Relaxed structures from a DFT study of an O vacancy near the interface of HfO2/SiO2 on Si(110)

They can include metastable forms and reference structures, such as a clean host or a free molecule. Learned potentials proposed many of the starting structures, and made any amorphous part.

A periodic cell (H4Hf34O129Si122, charge +1, net moment 1 μB), relaxed in HSE06:
289
Lattice="10.8885 0 0 0 11.549 0 -0.6497 0.8591 35.8661" pbc="T T T"
Si 2.411 5.852 0.192
Si 8.029 5.995 0.293
Si 1.189 7.905 0.337
Si 6.724 7.97 0.272
Si 2.557 9.857 0.265
Si 7.917 10.032 0.341
Si 6.775 3.955 0.357
Si 6.515 0.374 0.529
Si 8.119 2.044 0.529
Si 2.599 2.131 0.479
Si 1.245 0.22 0.571
Si 1.124 3.937 0.552
Si 3.942 5.957 2.09
Si 5.32 7.901 2.192
Si 3.906 9.793 2.231
Si 5.366 4.061 2.276
Si 9.351 5.974 2.281
Si 10.732 7.912 2.293
Si 9.341 9.848 2.27
Si 5.196 0.2 2.405
Si 9.451 2.093 2.429
Si 3.946 2.172 2.382
Si 10.777 0.164 2.457
Si 10.707 4.051 2.454
Si 2.605 5.98 4.115
Si 6.656 0.178 4.243
Si 6.676 4.064 4.224
Si 8.022 5.988 4.213
Si 1.205 7.885 4.212
Si 6.633 7.885 4.166
Si 2.583 9.787 4.201
Si 8.007 9.8 4.21
Si 1.263 0.177 4.306
Si 7.998 2.112 4.263
Si 2.555 2.151 4.268
Si 1.222 4.082 4.31
Si 5.294 0.191 6.145
Si 5.3 4.055 6.127
Si 3.931 5.971 6.09
Si 9.377 5.98 6.139
Si 5.295 7.882 6.098
Si 10.756 7.886 6.15
Si 3.953 9.804 6.126
Si 9.376 9.801 6.139
Si 10.736 0.184 6.158
Si 3.951 2.128 6.15
Si 9.384 2.121 6.178
Si 10.737 4.06 6.221
Si 6.655 4.043 8.048
Si 8.005 5.975 8.041
Si 6.627 7.88 8.028
Si 1.246 11.732 8.022
Si 6.65 0.194 8.058
Si 2.589 2.122 8.064
Si 8.016 2.121 8.101
Si 1.228 4.041 8.137
Si 2.595 5.955 8.058
Si 1.249 7.893 8.057
Si 2.602 9.813 8.062
Si 7.99 9.799 8.055
Si 9.433 5.989 9.902
Si -0.174 11.717 9.856
Si 3.912 2.125 10.007
Si 9.426 2.112 10.005
Si 5.324 4.017 9.985
Si 3.933 5.921 10.019
Si -0.118 7.909 9.961
Si 5.264 7.874 9.951
Si 3.93 9.816 10.026
Si 9.372 9.804 9.96
Si 5.287 11.742 9.97
Si -0.146 4.063 10.065
Si 1.137 11.719 11.74
Si 2.382 2.155 11.828
Si 6.883 4.01 11.77
Si 8.109 5.986 11.794
Si 6.719 7.866 11.781
Si 6.698 11.756 11.838
Si 1.26 7.858 11.872
Si 8.052 9.807 11.918
Si 8.131 2.047 11.97
Si 2.557 5.928 11.968
Si 2.536 9.834 11.96
Si 1.048 4.057 12.12
Si 5.395 4.09 13.48
Si 5.184 0.42 13.585
Si 3.865 2.325 13.554
Si 5.39 7.996 13.674
Si 4.11 9.918 13.734
Si -0.127 11.689 13.68
Si 4.089 5.993 13.765
Si 9.302 5.97 13.801
Si -0.063 7.759 13.777
Si 9.498 9.663 13.819
Si 9.241 1.883 14.102
Si 10.477 3.974 14.152
O 1.23 11.824 14.667
H 5.888 0.68 14.844
H 8.32 6.183 14.902
O 6.335 8.305 14.988
O 3.319 2.763 15.087
O 5.666 3.944 15.153
O 0.835 7.764 15.195
O 3.535 5.462 15.264
O 8.745 9.317 15.259
O 8.264 1.452 15.397
O 3.851 9.741 15.368
O 0.292 4.216 15.668
Si 4.142 4.015 15.775
Si 7.278 9.208 15.921
O 6.852 10.764 16.127
Si 1.225 11.496 16.229
O 0.414 10.109 16.384
Si 7.621 0.568 16.609
Si 0.931 8.589 16.564
Si 3.433 9.914 16.89
O 0.445 1.098 16.995
O 2.655 11.338 16.953
Si -0.049 4.488 17.206
O 2.427 8.665 17.181
O 4.078 3.874 17.371
O 9.513 5.408 17.403
O 7.217 8.471 17.356
O 6.537 1.406 17.509
O -0.019 7.992 17.705
O 8.776 11.644 17.652
O 10.447 3.163 18.045
O 1.19 5.168 18.027
O 4.51 9.941 18.104
Si 0.435 1.872 18.376
Si 8.703 5.744 18.73
O 7.108 5.864 18.668
O 1.926 2.223 18.958
Si 6.5 1.791 19.082
Hf 3.548 3.513 19.197
O 9.036 7.303 19.223
Hf 6.872 7.927 19.165
O 7.238 3.181 19.333
Si -0.344 7.977 19.261
Hf 9.101 11.102 19.49
O -0.129 1.003 19.647
Si 1.378 5.519 19.625
O 4.971 2.05 19.697
O 4.798 7.95 19.692
Si 4.232 9.524 19.662
O 2.995 5.452 19.853
O 7.704 9.609 19.887
O 7.247 0.622 19.969
O 0.712 6.972 19.975
O 10.395 9.418 19.99
O 9.009 4.932 20.103
O 2.743 9.823 20.163
O 0.637 4.382 20.496
Hf 7.01 4.57 20.709
O 5.229 10.184 20.743
O 6.613 6.641 21.022
Hf 1.565 1.461 21.097
O 2.985 2.948 21.09
Hf 4.465 6.735 21.485
O 9.017 11.286 21.526
Hf 6.901 10.791 21.624
O 3.137 12.056 21.838
Hf 10.115 4.633 21.928
Hf 4.532 2.134 22.016
O 6.277 3.189 22.034
O 3.083 8.006 22.05
O 0.702 11.225 22.003
O 9.529 7.448 22.103
Hf 9.962 9.438 22.24
Hf 2.466 10.034 22.166
O 8.083 5.029 22.505
O 7.776 9.201 22.581
O 5.646 12.057 22.628
O 9.402 2.88 22.683
O 0.972 2.2 22.819
O 3.417 5.584 22.768
Hf 7.724 7.115 22.823
O 0.928 8.794 22.95
O 0.511 5.55 23
O 5.602 7.462 23.102
Hf 10.094 0.898 23.258
Hf 1.741 6.995 23.482
O 3.714 2.925 23.72
Hf 7.523 2.944 23.745
O 3.765 10.039 23.78
O 8.183 1.008 23.867
O 9.757 10.509 23.893
O 5.962 4.719 24.448
Hf 3.996 4.88 24.551
O 6.27 10.145 24.618
Hf 4.952 11.702 24.587
O 8.319 6.726 24.745
Hf 4.872 8.524 24.657
O 6.008 1.916 24.793
Hf 1.884 2.322 24.761
O 3.336 7.108 24.806
O 0.176 1.175 25.01
O 3.118 0.806 25.259
O 2.077 4.305 25.28
O 0.69 6.823 25.357
Hf 8.256 10.531 25.433
O 7.931 3.535 25.622
Hf 7.131 5.459 26.029
O 5.849 7.103 26.006
O 9.67 9.195 25.99
Hf 9.793 7.326 26.125
O 8.887 12.028 26.465
O 4.497 9.249 26.611
O 5.253 11.823 26.634
O 3.885 5.435 26.664
Hf 6.422 2.35 26.75
Hf 1.741 5.692 26.839
O 1.587 2.067 26.892
O 7.341 9.854 27.086
Hf -0.107 12.085 27.06
O 4.399 2.579 27.214
O 8.574 6.142 27.325
Hf 3.238 0.819 27.427
O 6.224 4.28 27.41
O 1.726 10.854 27.381
Hf 4.454 7.353 27.488
O 0.137 4.682 27.582
O 2.445 7.561 27.61
Hf 5.705 10.226 27.947
O -0.115 7.415 27.969
Hf 1.11 9.056 28.283
Hf 4.394 4.198 28.447
O 6.828 1.634 28.509
O -0.436 1.776 28.481
O 2.454 4.563 28.483
O -0.507 10.467 28.48
Hf 1.025 3.059 28.729
Hf 9.756 5.682 29
O 4.901 6.076 29.043
O 5.339 8.519 28.951
O 4.278 11.456 29.014
O 2.625 1.844 29.267
O 8.247 4.627 29.738
O 8.04 11.301 29.667
Si 9.51 10.658 29.849
Si 7.309 1.165 29.968
O 0.185 4.366 30.141
O 1.737 8.963 30.079
O 4.676 3.307 30.329
O 9.228 9.191 30.355
Hf 4.098 1.155 30.61
O 8.329 2.202 30.632
O 9.716 6.764 30.642
Hf 5.354 7.231 30.666
O 6.021 0.912 30.897
O -0.468 11.507 30.865
O 7.215 7.586 31.046
Si 8.167 3.749 31.084
Si 8.778 7.927 31.227
O 3.982 8.408 31.382
Si 2.389 8.491 31.505
O 0.423 2.33 31.614
Si 0.05 3.912 31.714
Si 5.189 4.051 31.736
O 4.834 5.599 31.718
O 6.785 3.908 31.887
O 1.796 7.044 31.912
Si -0.217 0.913 32.128
O 9.387 4.092 32.113
O 3.304 11.771 32.127
O 1.107 4.665 32.663
O 1.983 9.523 32.661
O 4.427 3.1 32.824
O 8.994 8.339 32.77
O 9.295 1.125 32.936
Si 2.284 11.031 33.146
O 0.878 11.81 33.094
Si 1.291 6.202 33.189
O -0.181 6.624 33.661
Si 9.587 7.681 34.1
Si 8.979 1.149 34.516
Si 4.369 3.056 34.461
O 2.275 6.418 34.474
O 2.746 10.935 34.702
O 8.17 2.491 34.938
O 2.828 3.067 34.939
O 5.138 4.405 34.948
O 8.428 6.888 34.892
H 5.174 8.799 34.946
O 8.189 11.331 34.899
O 5.053 1.69 35.006
O -0.612 8.827 35.007
O -0.487 1.234 35.233
H -0.468 4.628 35.278

A periodic cell (H4Hf34O129Si122), relaxed in HSE06:
289
Lattice="10.8885 0 0 0 11.549 0 -0.6497 0.8591 35.8661" pbc="T T T"
Si 2.4 5.858 0.185
Si 8.023 6.002 0.304
Si 1.176 7.912 0.329
Si 6.717 7.978 0.277
Si 2.549 9.864 0.253
Si 7.906 10.044 0.348
Si 6.767 3.966 0.371
Si 6.503 0.387 0.533
Si 2.593 2.141 0.482
Si 8.111 2.053 0.533
Si 1.24 0.228 0.57
Si 1.113 3.945 0.556
Si 3.929 5.966 2.092
Si 5.309 7.91 2.195
Si 3.892 9.802 2.228
Si 5.355 4.07 2.287
Si 9.343 5.984 2.291
Si 10.725 7.922 2.294
Si 9.332 9.859 2.277
Si 5.184 0.209 2.409
Si 9.444 2.101 2.433
Si 3.935 2.181 2.39
Si 10.773 0.173 2.461
Si 10.699 4.059 2.461
Si 2.595 5.99 4.12
Si 6.644 0.187 4.249
Si 6.665 4.074 4.236
Si 8.012 5.999 4.222
Si 1.194 7.895 4.216
Si 6.621 7.895 4.17
Si 2.574 9.796 4.204
Si 7.997 9.81 4.216
Si 1.253 0.187 4.313
Si 7.989 2.121 4.267
Si 2.545 2.16 4.278
Si 1.212 4.092 4.318
Si 5.29 4.065 6.14
Si 3.919 5.981 6.098
Si 9.365 5.991 6.148
Si 5.285 7.893 6.104
Si 3.941 9.815 6.131
Si 9.364 9.812 6.147
Si 5.284 0.201 6.153
Si 10.725 0.194 6.165
Si 3.939 2.139 6.162
Si 9.372 2.131 6.184
Si 10.727 4.07 6.229
Si 10.745 7.896 6.155
Si 1.233 0.195 8.031
Si 7.993 5.986 8.05
Si 6.615 7.891 8.034
Si 6.637 0.206 8.069
Si 2.579 2.133 8.078
Si 8.005 2.133 8.11
Si 1.215 4.052 8.147
Si 6.643 4.054 8.063
Si 2.584 5.966 8.069
Si 1.235 7.905 8.065
Si 2.59 9.824 8.068
Si 7.979 9.811 8.065
Si 9.42 5.998 9.911
Si 10.703 11.731 9.867
Si 3.897 2.139 10.027
Si 9.411 2.125 10.016
Si 5.313 4.029 10.004
Si 3.921 5.932 10.031
Si -0.132 7.92 9.969
Si 5.252 7.886 9.955
Si 3.918 9.829 10.032
Si 9.358 9.818 9.972
Si 5.274 11.756 9.982
Si -0.157 4.074 10.076
Si 6.862 4.022 11.798
Si 8.096 5.995 11.803
Si 6.71 7.877 11.78
Si 1.127 11.735 11.751
Si 2.371 2.172 11.853
Si 1.251 7.868 11.874
Si 8.036 9.823 11.93
Si 6.677 11.772 11.856
Si 8.117 2.061 11.983
Si 2.548 5.938 11.983
Si 2.525 9.846 11.965
Si 1.031 4.072 12.134
Si 5.378 4.102 13.519
Si 5.156 0.436 13.604
Si 3.842 2.346 13.596
Si 5.384 8.003 13.673
Si 4.101 9.922 13.739
Si -0.136 11.709 13.692
Si 4.075 6.004 13.79
Si 9.288 5.989 13.807
Si -0.073 7.776 13.777
Si 9.492 9.68 13.826
Si 9.23 1.901 14.116
Si 10.461 3.995 14.171
O 1.226 11.854 14.664
H 5.866 0.701 14.856
H 8.303 6.209 14.902
O 6.347 8.313 14.966
O 3.307 2.788 15.126
O 5.646 3.963 15.185
O 0.828 7.786 15.184
O 3.522 5.479 15.284
O 8.749 9.313 15.258
O 8.248 1.469 15.395
O 3.84 9.706 15.361
O 0.278 4.244 15.672
Si 4.126 4.039 15.836
Si 7.276 9.216 15.92
O 6.851 10.776 16.078
Si 1.233 11.522 16.231
O 0.415 10.135 16.36
Si 7.616 0.565 16.608
Si 0.909 8.61 16.561
Si 3.426 9.905 16.886
O 2.673 11.34 16.923
O 0.473 1.125 17.004
Si -0.065 4.509 17.22
O 2.403 8.671 17.18
O 7.201 8.497 17.349
O 4.077 3.93 17.427
O 9.474 5.396 17.397
O 6.524 1.384 17.505
O 8.779 11.626 17.625
O -0.065 8.021 17.678
O 10.466 3.172 18.045
O 1.154 5.236 18.017
O 4.51 9.922 18.085
Si 0.483 1.9 18.395
O 7.069 5.901 18.599
Si 8.652 5.739 18.722
O 1.943 2.241 19.006
Si 6.49 1.777 19.083
O 9.007 7.304 19.202
Hf 6.858 7.924 19.165
Si 10.503 7.99 19.239
O 7.206 3.186 19.291
Hf 3.718 3.683 19.338
Hf 9.115 11.12 19.482
O -0.129 1.003 19.634
Si 1.332 5.555 19.621
Si 4.228 9.501 19.645
O 4.978 1.99 19.724
O 4.781 7.927 19.662
O 2.941 5.552 19.894
O 7.712 9.614 19.874
O 7.275 0.623 19.955
O 0.674 7.011 19.962
O 10.379 9.429 19.97
O 8.943 4.941 20.095
O 2.739 9.812 20.131
O 0.591 4.424 20.486
Hf 6.907 4.519 20.714
O 5.237 10.155 20.716
O 6.621 6.652 20.995
Hf 1.606 1.45 21.058
O 2.986 2.961 21.101
Hf 4.457 6.641 21.4
O 9.024 11.278 21.522
Hf 6.908 10.77 21.597
O 3.164 12.037 21.804
Hf 10.064 4.674 21.913
Hf 4.563 2.127 21.979
O 6.368 3.072 22.039
O 3.068 7.968 22.017
O 0.712 11.199 21.98
O 9.509 7.425 22.074
Hf 2.467 9.998 22.137
Hf 9.962 9.417 22.222
O 8.038 5.017 22.524
O 7.772 9.194 22.575
O 5.657 12.025 22.616
O 9.441 2.89 22.694
O 1.004 2.157 22.81
O 3.379 5.582 22.784
Hf 7.699 7.097 22.8
O 0.922 8.774 22.932
O 0.484 5.561 22.991
O 5.589 7.409 23.089
Hf 10.128 0.879 23.225
Hf 1.758 6.976 23.45
O 3.738 2.904 23.714
Hf 7.569 2.918 23.741
O 3.769 10.02 23.752
O 8.224 0.99 23.871
O 9.771 10.49 23.878
O 5.963 4.688 24.45
Hf 3.999 4.851 24.524
Hf 4.866 8.494 24.611
O 6.269 10.13 24.615
Hf 4.956 11.684 24.557
Hf 1.893 2.302 24.724
O 8.314 6.728 24.741
O 6.04 1.88 24.793
O 3.322 7.11 24.824
O 0.186 1.149 24.998
O 3.119 0.787 25.244
O 2.076 4.285 25.26
O 0.678 6.808 25.36
Hf 8.264 10.536 25.403
O 7.939 3.523 25.637
Hf 7.133 5.448 26.009
O 5.85 7.087 25.992
O 9.677 9.201 25.988
Hf 9.784 7.328 26.111
O 8.888 12.02 26.462
O 3.884 5.415 26.649
O 4.489 9.23 26.584
O 5.236 11.808 26.621
Hf 6.43 2.345 26.736
Hf 1.744 5.678 26.799
O 1.589 2.056 26.875
Hf -0.107 12.075 27.042
O 7.346 9.858 27.07
O 4.4 2.565 27.207
O 8.573 6.135 27.318
Hf 3.238 0.806 27.398
O 6.223 4.273 27.404
O 1.724 10.839 27.366
Hf 4.443 7.341 27.453
O 0.135 4.682 27.57
O 2.431 7.544 27.601
Hf 5.695 10.212 27.902
O -0.143 7.426 27.977
Hf 1.107 9.044 28.267
Hf 4.391 4.192 28.423
O 6.831 1.616 28.498
O -0.433 1.766 28.471
O 2.451 4.557 28.467
O -0.501 10.463 28.485
Hf 1.027 3.053 28.695
O 5.324 8.511 28.928
Hf 9.759 5.684 28.977
O 4.895 6.07 29.023
O 4.274 11.441 29
O 2.62 1.836 29.256
O 8.247 4.629 29.727
O 8.053 11.297 29.684
Si 9.523 10.658 29.852
Si 7.309 1.157 29.958
O 0.185 4.349 30.13
O 1.737 8.961 30.07
O 4.668 3.3 30.324
O 9.252 9.195 30.381
Hf 4.094 1.143 30.577
O 8.324 2.201 30.627
O 9.715 6.753 30.641
Hf 5.352 7.236 30.628
O 6.018 0.912 30.888
O -0.455 11.51 30.872
O 7.213 7.593 31.02
Si 8.164 3.75 31.068
Si 8.777 7.918 31.215
O 3.982 8.401 31.378
Si 2.39 8.495 31.492
O 0.425 2.331 31.647
Si 0.045 3.911 31.702
Si 5.186 4.056 31.717
O 4.836 5.604 31.698
O 6.782 3.908 31.877
O 1.787 7.055 31.917
Si -0.217 0.913 32.135
O 9.382 4.091 32.105
O 3.294 11.787 32.123
O 1.096 4.673 32.659
O 1.99 9.528 32.654
O 4.427 3.129 32.833
O 8.97 8.315 32.771
O 9.289 1.119 32.941
Si 2.283 11.037 33.136
O 0.867 11.803 33.114
Si 1.285 6.205 33.184
O -0.181 6.627 33.681
Si 9.576 7.677 34.1
Si 8.969 1.157 34.516
Si 4.363 3.077 34.46
O 2.269 6.416 34.476
O 2.746 10.937 34.699
O 8.155 2.498 34.94
O 2.823 3.083 34.947
O 8.426 6.885 34.909
O 8.181 11.34 34.91
O 5.044 1.709 35.013
O 5.125 4.423 34.968
O -0.631 8.832 35.008
H 5.168 8.805 34.951
O -0.504 1.254 35.245
H -0.483 4.628 35.286
